Relaxed surfaces of Sr4Sb6O19 (I23)

Miller indices refer to the conventional cell with roughly a = 9.4 Å. A slab's termination, or an adsorbate's site, needn't be the most stable one. Unless it was free, the lattice is the bulk crystal's, which may come from another functional.

A (211) slab (57 O, 18 Sb and 12 Sr atoms), relaxed in r2SCAN+rVV10 with the first 30 atoms held:
87
Lattice="8.0864 0 0 0 13.2051 0 0 0 27.7703" pbc="T T F"
Sr 4.596 0 12.269
O 1.966 0.294 12.279
O 4.662 8.413 12.446
Sb 1.819 2.228 12.545
O 1.937 4.23 12.461
O 1.937 8.975 12.461
Sr 7.291 4.655 12.707
Sr 7.291 8.55 12.707
O 7.328 0 12.759
O 4.662 4.498 12.956
Sb 3.572 9.904 13.165
Sb 0.876 12.132 13.212
O 5.227 10.914 13.432
O 5.707 1.997 13.602
O 0.317 2.502 13.769
O 0 6.603 13.831
Sr 2.386 6.603 13.831
O 2.531 11.395 13.953
O 3.012 2.104 14.123
O 7.922 10.703 14.109
Sb 7.21 1.073 14.451
Sb 4.515 3.301 14.498
O 3.272 8.893 14.814
O 0.758 0 14.903
Sb 6.267 10.977 15.118
O 6.149 4.23 15.201
O 6.149 8.975 15.201
O 5.968 12.911 15.168
O 3.272 4.606 15.324
Sr 7.291 6.603 16.08
O 6.863 10.368 7.873
O 7.056 4.195 8.283
O 7.41 7.058 8.319
O 0.085 1.865 8.526
Sr 5.517 2.126 8.928
O 4.814 6.626 8.946
Sb 7.185 8.856 8.872
Sr 4.537 11.158 9.101
O 1.94 11.223 9.2
Sb 0.601 3.446 9.438
Sb 6.447 5.658 9.434
O 2.472 3.94 9.471
O 3.135 8.734 9.786
O 5.598 13.19 9.875
Sr 0.036 13.034 9.972
O 5.723 9.133 10.071
O 5.246 4.173 10.248
O 0.378 8.802 10.265
O 8.076 5.029 10.413
Sb 4.476 7.629 10.637
Sb 1.892 9.992 10.645
O 0.493 2.32 11.059
O 6.2 6.68 11.13
Sb 3.552 4.329 11.249
O 3.255 6.248 11.307
O 3.482 2.336 11.411
O 3.503 10.918 11.45
O 0.562 11.172 11.556
O 7.423 1.847 16.207
O 4.562 2.295 16.225
O 4.675 6.943 16.246
Sr 1.844 2.169 16.267
O 4.62 10.888 16.278
Sr 1.833 11.237 16.332
Sb 4.533 8.879 16.433
O 1.875 6.558 16.538
O 7.406 11.146 16.736
O 0.299 8.651 17
Sb 6.166 3.181 17.061
Sb 3.541 5.555 17.108
O 7.836 4.233 17.293
Sr 4.657 0.068 17.51
O 2.954 9.188 17.539
O 2.22 0.146 17.579
O 5.158 4.708 17.775
O 2.458 4.076 17.924
O 5.757 8.914 18.038
Sb 1.684 7.795 18.158
Sb 7.408 9.882 18.29
O 6.133 1.878 18.459
O 3.2 6.672 18.737
Sb 0.835 4.485 18.853
Sr 0.143 0.523 18.958
O 0.459 6.34 19.021
O 7.242 11.445 19.325
O 0.786 9.055 19.411
O 0.617 2.985 19.882

A (110) slab (38 O, 12 Sb and 8 Sr atoms), relaxed in r2SCAN+rVV10 with the first 24 atoms held:
58
Lattice="8.0864 0 0 -2.6955 7.6239 0 0 0 28.3107" pbc="T T F"
O -2.379 7.562 11.801
O 4.633 2.442 11.93
O 0.758 5.182 11.93
O 5.968 4.795 12.012
Sb -0.876 6.338 12.075
O 3.012 0.292 12.198
O 3.012 7.395 12.306
Sr 1.9 2.687 12.355
O -0.729 2.427 12.493
Sb 7.21 0.62 13.229
O -0.729 6.072 14.008
O 0.758 1.072 14.303
O 2.695 3.812 14.303
Sr 5.081 3.812 14.303
Sr 1.9 6.061 14.303
O 4.633 6.552 14.303
O 5.968 1.337 14.597
Sb -1.819 7.004 15.376
O 2.531 0.122 16.113
Sr 1.9 2.687 16.25
O 5.968 5.305 16.299
O -0.729 2.937 16.407
Sb 6.267 1.286 16.531
O 2.531 7.225 16.593
O 2.445 2.409 7.422
Sr -0.006 2.618 7.732
O 3.71 5.004 7.783
O 0.312 0.324 7.89
Sr -0.091 7.543 7.936
O 0.644 5.032 8.024
Sb 3.496 3.359 8.701
O 5.32 3.787 9.373
Sr 4.628 6.593 9.528
O 3.419 1.562 9.635
O 1.945 6.779 9.786
Sb 0.882 5.114 9.914
O 6.21 1.319 10.131
O -0.104 3.385 10.07
O -0.772 6.264 10.084
O 2.515 4.068 10.227
Sb 4.533 0.684 11.004
Sb 6.272 3.124 10.981
O 4.664 2.464 16.617
O 0.778 5.215 16.695
O 7.927 0.294 16.807
Sb -0.822 4.462 17.609
Sb 0.857 6.996 17.669
O 3.123 4 18.011
O 6.058 1.368 18.537
O -0.756 6.218 18.536
Sr 4.521 6.324 18.467
O 3.249 1.078 18.561
Sb 4.486 2.607 18.611
O 0.447 3.45 18.814
O 5.737 4.125 18.788
O 2.039 6.199 19.16
Sb 2.02 4.25 19.616
O 3.596 3.153 20.34

A (312) slab (95 O, 30 Sb and 20 Sr atoms), relaxed in r2SCAN+rVV10 with the first 49 atoms held:
145
Lattice="8.0864 0 0 2.6955 20.1711 0 0 0 27.7644" pbc="T T F"
O 10.053 15.124 11.714
Sr 4.596 14.833 11.759
O 6.149 8.127 11.851
O 5.391 1.441 12.046
Sr 7.777 1.441 12.046
O 3.272 7.888 12.166
O 7.328 14.926 12.241
Sb 3.572 5.98 12.482
O 0.577 3.876 12.578
O 1.937 10.716 12.748
O 5.707 17.045 12.691
O 4.662 10.16 12.839
O 8.403 17.573 12.76
O 3.453 4.03 12.943
Sb 8.963 13.957 12.888
Sr 7.291 10.345 13.069
O 3.012 17.25 13.182
Sb 3.572 11.761 13.263
O 5.227 12.803 13.334
Sb 4.515 18.496 13.324
O 1.937 6.056 13.644
Sb 7.21 16.299 13.699
Sr 7.291 6.519 13.805
O 2.531 13.374 13.755
O 6.149 19.541 13.84
O 3.272 19.933 13.889
O 7.922 12.724 14.039
Sb 1.819 4.106 14.105
O 4.662 6.413 14.08
O 1.966 2.157 14.209
Sr 4.596 1.866 14.254
O 8.844 15.331 14.346
Sr 2.386 8.645 14.541
O 8.086 8.645 14.541
O 7.328 1.959 14.736
O 5.968 15.092 14.662
Sb 6.267 13.184 14.978
O 3.272 11.08 15.073
O 5.707 4.078 15.187
O 4.633 17.92 15.243
O 8.403 4.606 15.255
O 7.357 17.364 15.335
Sb 0.876 0.99 15.383
O 6.149 11.234 15.438
Sr 9.987 17.549 15.564
O 3.012 4.283 15.678
Sb 4.515 5.529 15.82
Sb 6.267 18.964 15.758
O 7.922 20.007 15.83
O 2.543 0.603 7.14
O 7.283 18.123 7.113
O 0.546 2.634 7.6
O 9.32 15.935 7.712
O 8.908 9.559 8.006
O 5.746 2.781 8.063
Sb 6.462 19.623 8.13
Sr 3.88 15.948 8.232
O 2.547 18.333 8.315
O 6.891 11.75 8.416
Sb 8.817 17.627 8.367
Sb 7.198 3.855 8.451
Sb 1.82 1.746 8.692
O 8.731 5.061 8.815
O 5.177 18.397 8.922
O 5.994 5.34 8.961
Sb 7.405 10.004 9.025
Sr 4.496 12.113 9.045
O 8.135 19.404 9.089
O 7.248 7.991 9.189
O 1.919 12.36 9.162
Sr 7.905 13.87 9.226
Sr 1.755 7.781 9.429
O 5.198 14.41 9.366
O 3.462 0.902 9.477
O 0.601 0.587 9.613
O 4.511 7.666 9.789
Sb 3.55 18.869 9.966
O 2.105 3.026 10.126
O 5.723 10.258 10.145
O 8.502 16.913 10.149
O 3.052 9.91 10.207
O 7.447 3.311 10.331
Sb 6.21 6.77 10.293
O 3.419 16.926 10.447
Sr 4.679 3.189 10.548
O 8.408 10.124 10.714
Sb 0.878 4.57 10.752
O 2.512 5.6 10.826
Sb 1.832 11.37 10.783
O 7.901 6.169 11.191
Sb 4.543 9.078 11.195
O 10.054 18.986 11.152
O 3.485 12.403 11.396
O 8.61 12.737 11.436
O 5.221 5.523 11.534
O 4.675 19.311 11.532
Sr 7.318 19.503 11.49
Sb 9.863 17.046 11.62
Sr 1.786 13.33 16.047
Sb 7.19 3.363 16.196
O 4.655 13.271 16.164
O 2.515 0.35 16.31
O 6.142 6.527 16.403
O 3.252 6.951 16.465
O 10.617 19.905 16.483
Sb 4.54 11.295 16.638
O 7.351 13.689 16.56
O 0.734 2.345 16.82
Sr 7.232 8.924 16.756
O 4.637 9.381 16.798
O 5.838 2.127 17.04
O 1.911 9.169 17.119
O 8.38 11.285 17.153
O 9.997 15.534 17.163
Sr 5.359 15.467 17.288
Sb 6.359 0.314 17.516
O 6.032 18.024 17.587
O 4.572 4.9 17.708
O 2.988 11.892 17.664
O 7.35 4.384 17.809
O 8.981 18.449 17.855
Sr 1.921 4.734 17.988
Sb 3.477 8.226 17.999
O 3.068 15.647 18.108
O 5.735 11.533 18.237
Sb 7.316 12.592 18.225
Sb 6.15 5.955 18.41
O 7.822 7.012 18.472
Sb 1.679 10.651 18.459
Sr 1.673 1.067 18.748
O 4.513 0.112 18.83
O 5.131 7.617 18.767
Sb 7.396 18.392 18.894
O 6.895 14.249 19.048
O 7.263 0.811 19.08
O 2.308 7.08 19.131
O 2.758 2.939 19.232
O 3.156 9.713 19.331
O 8.967 12.393 19.331
Sr 5.077 3.022 19.387
O 8.421 9.563 19.386
Sr 9.181 15.161 19.419
Sb 8.759 7.723 20.036
O 6.059 5.143 20.084
O 7.564 17.036 20.111

A (310) slab (76 O, 24 Sb and 16 Sr atoms), relaxed in r2SCAN+rVV10 with the first 51 atoms held:
116
Lattice="9.3374 0 0 -4.6687 14.7637 0 0 0 28.9375" pbc="T T F"
O 1.561 0.976 11.965
O 4.537 3.536 12.379
Sr 1.377 4.163 12.395
O -2.692 8.896 12.382
O 4.801 13.382 12.371
Sb 4.669 8.895 12.52
O 2.692 8.812 12.632
O 0 9.089 12.585
Sr -1.377 13.893 12.734
Sb 0 0.48 13.037
Sb 4.669 5.425 12.964
Sb -1.518 10.335 13
Sb 1.518 10.335 13
Sr -1.377 6.777 13.266
O 0 11.58 13.415
O 2.692 11.857 13.369
Sb 4.669 11.775 13.48
Sr 6.046 1.742 13.605
O -0.132 2.369 13.621
O 4.801 7.288 13.63
O -2.692 11.774 13.619
O 6.229 4.929 14.036
O 3.108 5.179 14.119
O 4.669 9.919 14.246
O 1.313 0 14.477
O 4.669 0 14.477
O 8.025 0 14.477
O 0 4.844 14.707
O -1.561 9.584 14.834
O 1.561 9.834 14.918
O 1.977 2.99 15.334
O 0.132 7.476 15.323
O 4.537 12.395 15.332
Sr 1.377 13.022 15.348
Sb 0 2.989 15.473
O 4.669 3.184 15.538
O 7.36 2.907 15.585
Sr 3.291 7.987 15.687
Sb 4.669 14.284 15.917
Sb 3.151 4.429 15.953
Sb 6.187 4.429 15.953
Sb 0 9.338 15.989
Sr 3.291 0.871 16.219
O 7.36 5.951 16.321
O 4.669 5.675 16.368
Sb 0 5.869 16.433
O 0.132 1.382 16.582
O 1.977 5.868 16.572
Sr -3.291 10.6 16.558
O -0.132 11.227 16.574
O -3.108 13.787 16.988
Sr -2.304 12.617 7.863
O 0.077 13.06 8.585
O -0.836 10.582 8.691
O 4.612 1.664 8.845
O 5.373 11.52 8.763
O 3.06 6.776 8.947
O 6.231 6.984 9.051
O 2.115 14.717 9.348
O 4.928 4.485 9.425
O 0.042 0.128 9.567
Sr -2.995 9.492 9.583
O -1.881 14.495 9.692
Sb 0.155 14.695 9.712
Sr 7.644 5.157 9.923
Sb 4.611 6.409 9.928
Sb 1.616 1.319 10.034
Sb 7.877 1.344 10.098
O 0.008 2.642 10.06
Sb -0.022 11.584 10.065
Sr 3.786 12.417 10.144
O 6.696 2.828 10.392
O 2.659 2.933 10.398
Sb 4.643 2.909 10.467
Sr 1.631 7.534 10.728
O 4.473 8.297 10.714
O 1.53 10.728 10.861
O 0.344 13.245 11.069
O -1.565 11.171 11.187
O 4.74 1.078 11.35
O -0.022 5.893 11.439
O 3.354 5.855 11.528
O 5.952 5.927 11.538
O 4.678 10.76 11.773
O 7.782 0.757 11.908
O 3.127 14.012 17.064
O -0.058 3.972 17.16
O -1.352 8.941 17.376
O 1.286 8.852 17.389
O 4.619 8.875 17.479
O 0.098 13.722 17.589
O 3.109 3.451 17.713
O 5.121 1.556 17.876
O 6.286 3.923 17.88
O -0.239 6.517 18.222
Sr 7.954 2.2 18.39
Sr 6.055 6.908 18.432
Sb -0.042 11.943 18.501
O 2.044 11.945 18.613
O -2.049 11.945 18.651
Sb 4.637 3.34 18.894
Sb 3.186 13.444 18.907
Sb -3.09 13.535 18.893
Sb -0.169 8.361 18.973
O 4.706 12.194 18.988
Sr 2.941 9.554 19.063
O 2.754 0.251 19.169
Sb 4.776 0.2 19.262
O -4.633 14.693 19.339
O 0.124 10.333 19.47
O 6.786 0.113 19.591
O 4.716 4.937 19.808
O -1.769 8.042 19.929
O 1.374 8.059 20.037
O -0.021 13.209 20.103
O 4.662 1.896 20.307

A (411) slab (95 O, 30 Sb and 20 Sr atoms), relaxed in r2SCAN+rVV10 with the first 63 atoms held:
145
Lattice="13.2051 0 0 -6.6025 14.0061 0 0 0 28.4151" pbc="T T F"
O 8.413 6.031 11.912
O 2.502 10.572 12.002
O 6.603 10.894 11.976
O 11.209 1.926 12.102
O -2.502 11.127 12.198
Sb -3.301 7.275 12.306
Sb 1.073 11.906 12.333
O 4.498 6.17 12.402
Sr 6.603 8.598 12.625
Sb -2.228 12.994 12.718
O -0.294 13.296 12.685
O -1.81 8.491 12.782
O -4.23 13.131 12.767
O 4.23 13.131 12.767
O 0 3.55 12.939
Sr 4.655 3.572 12.878
Sr 8.55 3.572 12.878
O -2.291 5.756 13.014
O 2.104 8.075 13.076
O 0.294 0.798 13.218
O 0 10.456 13.213
O 1.997 5.339 13.308
O 4.23 0.875 13.386
O 8.975 0.875 13.386
Sb 2.228 1.012 13.434
Sb 12.132 2.101 13.819
Sb 3.301 6.731 13.846
O 8.893 8.012 13.812
Sr 6.603 12.271 13.923
O 1.81 12.256 14.113
O 2.502 2.791 14.203
O 6.603 3.112 14.176
O 4.606 8.151 14.303
O 10.703 3.346 14.399
Sb 1.073 4.124 14.534
Sb 3.301 13.5 14.507
O -2.104 12.394 14.603
Sr 6.603 0.817 14.826
Sb -2.228 5.213 14.919
O -0.294 5.515 14.886
O 11.395 0.71 14.982
O 4.23 5.35 14.967
O 8.975 5.35 14.967
Sr -1.948 9.797 15.079
Sr 1.948 9.797 15.079
O 6.603 9.775 15.14
O 4.312 11.98 15.215
O 2.104 0.294 15.277
O 0 2.675 15.414
O 6.897 7.023 15.419
O -4.606 11.564 15.509
O -2.373 7.1 15.586
O 2.373 7.1 15.586
Sb 8.831 7.237 15.635
O 8.893 0.231 16.013
Sb 5.529 8.325 16.02
Sb -3.301 12.956 16.047
Sr 6.603 4.49 16.124
O 1.81 4.475 16.313
O -4.101 9.016 16.404
O 0 9.337 16.377
O 4.606 0.37 16.503
O 4.101 9.571 16.6
O -2.201 7.547 7.945
O 10.299 2.611 8.062
O 4.161 2.561 8.564
Sr 2.009 3.991 8.608
O 6.563 4.93 8.585
Sr -2.174 5.313 8.631
O 7.006 2.241 8.696
O -4.483 9.711 8.701
O 8.623 6.76 8.912
O 1.863 1.475 9.095
Sb 8.815 2.606 9.134
Sb -3.329 8.329 9.231
Sb 5.631 3.48 9.476
O -0.035 4.295 9.648
O 4.063 4.908 9.798
O 9.054 4.32 9.928
O -2.083 9.711 9.967
Sb 3.448 1.295 10.129
Sb 7.616 5.732 10.123
O 11.187 0.012 10.207
Sr -0.209 1.921 10.412
O 2.357 6.919 10.438
O 6.143 7.112 10.377
Sb 4.297 6.67 10.558
O -2.343 6.863 10.618
Sr -4.444 11.052 10.65
O -2.629 13.537 10.664
O 4.078 8.722 10.824
O 0.096 11.232 10.779
Sr 4.627 11.545 10.846
O 8.751 1.799 10.854
O 5.007 2.218 10.885
O 0.326 8.493 10.947
O 6.551 4.28 11.073
O 2.127 13.016 11.14
O 8.922 8.571 11.191
Sb 2.158 8.774 11.311
Sb 9.952 0.453 11.589
O 2.324 1.894 11.64
Sr -0.137 5.853 11.59
Sb -1.077 9.869 11.56
O -2.018 4.557 16.771
Sb 3.214 5.807 16.806
Sb 7.731 10.312 16.805
Sr -0.048 7.032 16.908
Sr 2.291 2.002 17.027
Sb 4.439 11.42 17.047
O -2.399 11.593 17.14
Sr 11.515 2.084 17.193
O 4.758 6.924 17.15
O 6.288 11.761 17.204
O 6.655 1.976 17.276
O 8.719 3.636 17.294
O 4.214 4.207 17.443
O 8.844 6.435 17.536
O 2.501 11.571 17.49
O 6.543 8.957 17.568
O -4.168 13.458 17.737
Sb 2.363 13.573 17.805
O 0.498 13.266 17.915
O 4.316 13.263 17.948
O 1.975 6.184 18.214
Sb 5.578 0.62 18.297
Sb 9.92 5.013 18.251
Sr -0.342 10.882 18.277
O 0.321 2.091 18.475
O -4.849 10.878 18.501
O 9.298 1.253 18.657
O 4.14 1.885 18.849
Sb 7.859 2.701 18.799
O -1.676 5.471 19.146
Sb -3.281 11.929 19.124
Sr -6.11 13.555 19.115
O 6.417 4.134 19.181
Sb 4.568 3.698 19.264
O -1.662 13.172 19.302
Sr 0.693 4.35 19.367
O 9.142 3.892 19.744
O -2.156 10.541 19.686
O 6.743 1.436 19.776
O 3.162 4.23 20.305
O -4.361 12.785 20.397

A (201) slab (95 O, 30 Sb and 20 Sr atoms), relaxed in r2SCAN+rVV10 with the first 53 atoms held:
145
Lattice="9.3374 0 0 0 20.879 0 0 0 26.1001" pbc="T T F"
Sr 1.377 16.087 11.202
O 4.537 8.863 11.341
O 0 13.702 11.549
Sr 3.291 0.24 11.578
Sb 0 3.446 11.641
O 2.692 6.844 11.595
Sb 4.669 6.943 11.692
O 6.646 7.08 11.713
O 6.229 14.355 11.728
O 0 6.851 11.876
O 7.777 4.554 12.048
O 3.108 14.237 11.964
O 4.801 18.983 11.98
O 0.132 20.687 12.033
O 4.669 11.94 12.136
O 1.561 4.436 12.284
O 1.977 11.712 12.299
Sb 0 11.849 12.32
O 7.36 11.947 12.417
Sb 4.669 15.346 12.371
Sr 7.96 18.551 12.434
O 4.669 5.089 12.463
O 9.206 9.928 12.672
Sr 6.046 2.704 12.81
Sb 1.518 6.264 13.05
Sb 7.82 6.264 13.05
O 0 16.703 13.05
O 3.356 16.703 13.05
O 5.982 16.703 13.05
Sr 6.046 9.824 13.29
O 9.206 2.6 13.428
O 4.669 7.438 13.637
O 7.36 0.58 13.683
Sr 7.96 14.855 13.666
Sb 4.669 18.061 13.729
Sb 0 0.679 13.78
O 1.977 0.816 13.801
O 1.561 8.091 13.816
O 4.669 0.587 13.964
O 7.777 7.973 14.052
O 0.132 12.72 14.068
O 4.801 14.423 14.12
O 3.108 19.17 14.136
O 0 5.677 14.224
O 6.646 5.448 14.387
Sb 4.669 5.585 14.408
O 6.229 19.052 14.372
O 2.692 5.684 14.505
Sb 0 9.082 14.459
Sr 3.291 12.287 14.522
O 0 19.705 14.551
O 4.537 3.664 14.76
Sr 1.377 17.319 14.898
O 8.504 4.676 7.432
O 7.206 17.446 7.573
O 3.14 18.417 7.721
O 0.28 19.105 7.672
O 9.321 12.462 7.847
O 2.276 3.731 8.144
Sb 4.297 7.082 8.123
Sb 0.426 3.594 8.236
O 4.136 17.579 8.332
O 5.641 8.539 8.413
Sr 8.133 10.503 8.409
O 9.128 1.786 8.497
Sb 8.04 18.545 8.78
O 3.154 8.421 8.929
Sb 1.682 18.884 8.99
O 9.016 8.456 9.094
Sr 6.592 15.437 9.059
Sr 5.989 1.11 9.294
O 9.024 15.239 9.356
Sr 8.047 6.506 9.466
O 7.322 13.042 9.536
Sb 0.022 13.357 9.492
O 7.916 20.428 9.545
Sb 4.561 9.711 9.627
O 4.703 20.095 9.611
O 1.633 20.721 9.608
O 1.977 13.493 9.666
O 4.762 6.175 9.834
O 4.675 13.112 9.821
O 3.066 10.842 9.866
O 0.185 4.454 9.972
O 6.145 10.685 10.029
O 0.143 18.111 10.048
Sb 0.011 0.742 10.228
O 6.727 17.999 10.178
Sb 4.712 18.255 10.179
O 0.027 11.353 10.412
Sr 3.221 3.93 10.454
O 2.696 18.272 10.5
O 4.657 16.294 10.586
Sr 1.218 9.05 10.669
O 1.308 2.122 10.912
O 8.005 2.058 10.943
O 4.692 2.158 10.923
Sb 3.111 12.595 10.901
Sb 6.164 12.546 10.971
Sb 6.164 20.86 15.129
O 1.308 10.405 15.188
O 4.692 10.369 15.177
O 8.005 10.469 15.157
Sb 3.111 20.811 15.199
Sr 1.218 3.477 15.432
O 4.657 17.112 15.514
Sr 3.221 8.597 15.646
O 2.696 15.134 15.6
O 0.027 1.174 15.688
Sb 0.011 11.785 15.872
Sb 4.712 15.152 15.922
O 6.727 15.407 15.922
O 6.145 1.842 16.071
O 0.185 8.073 16.128
O 0.143 15.295 16.052
O 3.066 1.686 16.234
O 4.762 6.352 16.266
O 4.675 20.294 16.279
O 1.977 19.914 16.434
Sb 4.561 2.817 16.473
O 1.633 12.685 16.492
O 4.703 13.311 16.489
Sr 8.047 6.021 16.634
O 7.916 12.979 16.555
Sb 0.022 20.05 16.608
O 7.322 20.364 16.564
O 9.024 18.167 16.744
Sr 5.989 11.417 16.806
O 9.016 4.072 17.006
Sr 6.592 17.969 17.042
Sb 1.682 14.523 17.11
O 3.154 4.107 17.171
Sb 8.04 14.862 17.32
O 9.128 10.741 17.603
Sr 8.133 2.024 17.691
O 5.641 3.988 17.687
O 4.136 15.828 17.769
Sb 0.426 8.934 17.865
Sb 4.297 5.445 17.977
O 2.276 8.797 17.956
O 9.321 0.065 18.253
O 0.28 14.301 18.429
O 3.14 14.989 18.379
O 7.206 15.961 18.527
O 8.504 7.852 18.668

A (100) slab (57 O, 18 Sb and 12 Sr atoms), relaxed in r2SCAN+rVV10:
87
Lattice="9.3374 0 0 0 9.3374 0 0 0 30.1206" pbc="T T F"
O 0.06 3.039 7.611
O 9.277 6.299 7.611
Sb 0 4.669 8.519
O 7.392 4.394 8.837
O 1.946 4.943 8.837
Sr 8.134 1.672 9.039
O 4.669 4.669 9.038
Sr 1.203 7.665 9.039
O 5.929 0.025 10.144
O 3.408 9.313 10.144
O 3.103 2.602 10.181
O 6.234 6.736 10.181
O 0 0 10.342
O 6.162 2.644 10.338
Sb 3.151 4.626 10.255
Sb 6.186 4.711 10.255
O 3.175 6.694 10.338
O 0.08 3.323 10.387
O 9.257 6.015 10.387
Sb 4.643 1.52 10.471
Sb 4.694 7.818 10.471
O 4.669 4.669 11.625
Sr 1.273 1.438 11.737
Sr 8.064 7.899 11.737
Sb 0 4.669 11.783
O 2.018 4.582 11.869
O 7.32 4.755 11.869
O 4.553 1.537 12.382
O 4.785 7.8 12.382
O 9.21 3.154 13.087
O 0.128 6.183 13.087
O 6.634 0.109 13.492
O 2.704 9.229 13.492
Sb 4.669 0 13.587
O 0 0 13.742
Sr 6.097 3.376 13.655
Sr 3.24 5.962 13.655
O 1.562 1.971 14.946
O 7.776 7.366 14.946
Sb 1.514 0 15.06
Sb 7.823 0 15.06
O 4.669 1.33 15.06
Sb 0 3.165 15.06
O 1.334 4.669 15.06
O 4.669 4.669 15.06
O 8.003 4.669 15.06
Sb 0 6.173 15.06
O 4.669 8.007 15.06
O 7.776 1.971 15.174
O 1.562 7.366 15.174
O 0 0 16.379
Sb 4.669 0 16.534
Sr 3.24 3.376 16.465
Sr 6.097 5.962 16.465
O 2.704 0.109 16.629
O 6.634 9.229 16.629
O 0.128 3.154 17.034
O 9.21 6.183 17.034
O 4.785 1.537 17.739
O 4.553 7.8 17.739
O 7.32 4.582 18.252
Sb 0 4.669 18.337
O 2.018 4.755 18.252
Sr 8.064 1.438 18.384
Sr 1.273 7.899 18.384
O 4.669 4.669 18.496
Sb 4.694 1.52 19.649
Sb 4.643 7.818 19.649
O 9.257 3.323 19.733
O 0.08 6.015 19.733
O 0 0 19.779
O 3.175 2.644 19.782
O 6.162 6.694 19.782
O 6.234 2.602 19.94
Sb 6.186 4.626 19.866
Sb 3.151 4.711 19.866
O 3.103 6.736 19.94
O 3.408 0.025 19.977
O 5.929 9.313 19.977
Sr 1.203 1.672 21.082
O 4.669 4.669 21.082
Sr 8.134 7.665 21.082
O 1.946 4.394 21.284
O 7.392 4.943 21.284
Sb 0 4.669 21.602
O 9.277 3.039 22.51
O 0.06 6.299 22.51

A (111) slab (76 O, 24 Sb and 16 Sr atoms), relaxed in r2SCAN+rVV10 with the first 44 atoms held:
116
Lattice="13.2051 0 0 6.6025 11.4359 0 0 0 25.8654" pbc="T T F"
Sb 10.977 5.098 10.955
Sb 16.506 6.957 10.955
Sb 12.132 10.816 10.955
Sb 14.278 4.432 11.898
Sb 9.904 8.291 11.898
Sb 15.433 10.15 11.898
Sr 4.655 2.687 11.979
Sr 8.55 2.687 11.979
O 13.205 2.74 12.016
Sr 6.603 6.061 11.979
O 15.015 6.239 12.045
O 11.101 6.749 12.045
O 13.499 9.884 12.045
O 8.975 10.066 12.016
O 17.435 10.066 12.016
Sr 0 0 12.465
O 4.793 0.122 12.61
O 10.703 4.09 12.61
O 4.312 7.225 12.61
O 6.603 3.812 12.774
O 8.707 0.292 13.091
O 2.502 3.75 13.091
O 8.599 7.395 13.091
O 2.291 0.983 13.351
O 11.209 1.493 13.351
O 6.308 8.961 13.351
O 13.205 4.884 13.532
O 10.832 8.994 13.532
O 15.578 8.994 13.532
Sb 12.132 3.192 13.651
Sb 17.58 8.91 13.651
Sb 9.904 10.769 13.651
Sb 9.904 0.667 14.594
Sb 2.228 2.526 14.594
Sb 7.676 8.244 14.594
O 13.499 2.26 14.741
O 4.23 2.442 14.712
O 8.975 2.442 14.712
Sr 11.257 6.499 14.675
Sr 15.153 6.499 14.675
O 6.603 6.552 14.712
Sr 13.205 9.873 14.675
O 8.413 10.051 14.741
O 17.703 10.561 14.741
O 8.814 0.975 7.789
O 3.04 3.316 7.789
O 7.954 7.145 7.789
O 5.862 1.239 7.918
O 9.201 4.457 7.918
O 4.745 5.74 7.918
O 2.47 0.722 7.97
O 11.345 1.778 7.97
O 5.993 8.936 7.97
Sb 4.046 1.599 8.511
Sb 9.797 2.704 8.511
Sb 5.965 7.133 8.511
Sb 7.433 0.784 9.131
Sr 13.483 2.186 9.149
Sb 3.565 4.607 9.131
Sb 8.81 6.045 9.131
Sr 8.357 10.102 9.149
Sr 17.775 10.583 9.149
O 10.801 6.246 9.325
O 15.6 6.231 9.325
O 13.214 10.395 9.325
O 8.2 2.559 9.636
O 4.718 3.055 9.636
O 6.889 5.822 9.636
Sr 13.205 7.624 9.937
O 4.035 0.297 10.026
O 10.931 3.346 10.026
O 4.842 7.793 10.026
O 0 0 10.075
O 15.251 3.69 10.361
O 8.775 7.819 10.361
O 15.589 11.363 10.361
O 12.91 5.21 10.695
O 15.443 8.575 10.695
O 11.262 9.087 10.695
O 6.53 1.085 10.894
O 9 5.112 10.894
O 4.278 5.238 10.894
Sr 6.603 3.812 15.032
O 11.34 3.928 15.295
O 17.338 7.856 15.295
O 10.937 11.087 15.295
O 13.205 7.624 15.655
O 15.292 4.163 15.797
O 9.164 7.548 15.797
O 15.159 11.161 15.797
O 10.832 1.26 16.237
O 2.277 1.425 16.237
O 6.698 8.751 16.237
O 6.237 1.478 16.303
O 8.807 4.663 16.303
O 4.763 5.295 16.303
Sb 4.257 1.269 16.482
Sb 9.978 3.052 16.482
Sb 5.573 7.115 16.482
Sb 7.605 0.528 17.261
Sr 13.059 2.176 17.265
Sb 3.258 4.586 17.261
Sb 8.945 6.322 17.261
Sr 17.997 10.221 17.265
Sr 8.56 10.475 17.265
O 8.597 2.053 17.745
O 4.082 2.964 17.745
O 7.128 6.419 17.745
O 0 0 17.873
Sr 13.205 7.624 17.909
O 4.115 0.157 17.961
O 11.012 3.485 17.961
O 4.681 7.794 17.961
O 15.268 5.759 18.054
O 10.558 6.77 18.054
O 13.789 10.343 18.054
